Computed properties of Pt5ZnAl2 (Cmmm)

This crystal was derived from Ni5ZnAl2 (Cmmm; itself a constructed crystal) by replacing Ni by Pt.

The geometry is from r2SCAN (our DFT code, 500 eV cutoff) under symmetry constraints. Values from PBEsol (our DFT code) and the machine-learned potential SevenNet-l3i5 follow a separate relaxation.

Computing times, on virtual CPUs of a shared AMD EPYC server
Method | k-points | One run
r2SCAN (our DFT code) | 7×7×10 | 43 s on 1 CPU
PBEsol (our DFT code) | 7×7×10 | 56 s on 1 CPU
rSCAN (VASP) | 7×7×10 | not given
rMS-RPBEl (VASP) | 7×7×10 | not given
HISS (our DFT code) | 6×6×8 | 90 s on 6 CPUs
HSE06 (our DFT code) | 6×6×8 | 72 s on 6 CPUs
SevenNet-l3i5 | n/a | under 1 s on 1 CPU
One run is the wall time to compute the 8-atom cell from scratch, at fixed geometry with those k-points, plus any analysis of its bands, orbitals and charges, which differs between methods.

The resistivity is only the part that phonons cause in a perfect, ordered crystal, by the Boltzmann equation with harmonic phonons and no thermal expansion. In tests, half of 74 compounds measured 1.1 to 2 times r2SCAN's value, or 1.2 to 2.1 times PBEsol's, in part from their defects. A quarter measured more, carbides often several times as much, and a few about a third less than was computed. Spin-orbit coupling is left out, and can matter with Pt: in tests with Ta, W, Re, Ir and Pt, leaving it out put the resistivity 4 to 36% low. The mean over directions is the inverse of the mean conductivity, and is near a polycrystal's value.

Property | r2SCAN | PBEsol | SevenNet-l3i5
Formation energy (eV/atom) | −0.835 | −0.798 | −0.798
Volume per atom (Å³) | 14.48 | 14.32 | 14.82
Resistivity from phonons at 300 K (mean over directions), in μΩ cm | 20.8 | 19.9 | n/a
Bulk modulus (GPa) | n/a | 229 | 205

It has no band gap in r2SCAN, and the states at the Fermi level are mainly Pt d. It has none in HISS or HSE06 either.

At 0 K, r2SCAN finds no imaginary vibration in a supercell of 128 atoms.

The crystal is orthorhombic (Cmmm). Its primitive cell in POSCAR format:
Pt5ZnAl2
1.0
3.6736 -3.9939 0
3.6736 3.9939 0
0 0 3.947
Al Pt Zn
2 5 1
Direct
0.7757 0.2243 0.5
0.2243 0.7757 0.5
0 0 0
0 0.5 0
0.5 0 0
0.28 0.28 0.5
0.72 0.72 0.5
0.5 0.5 0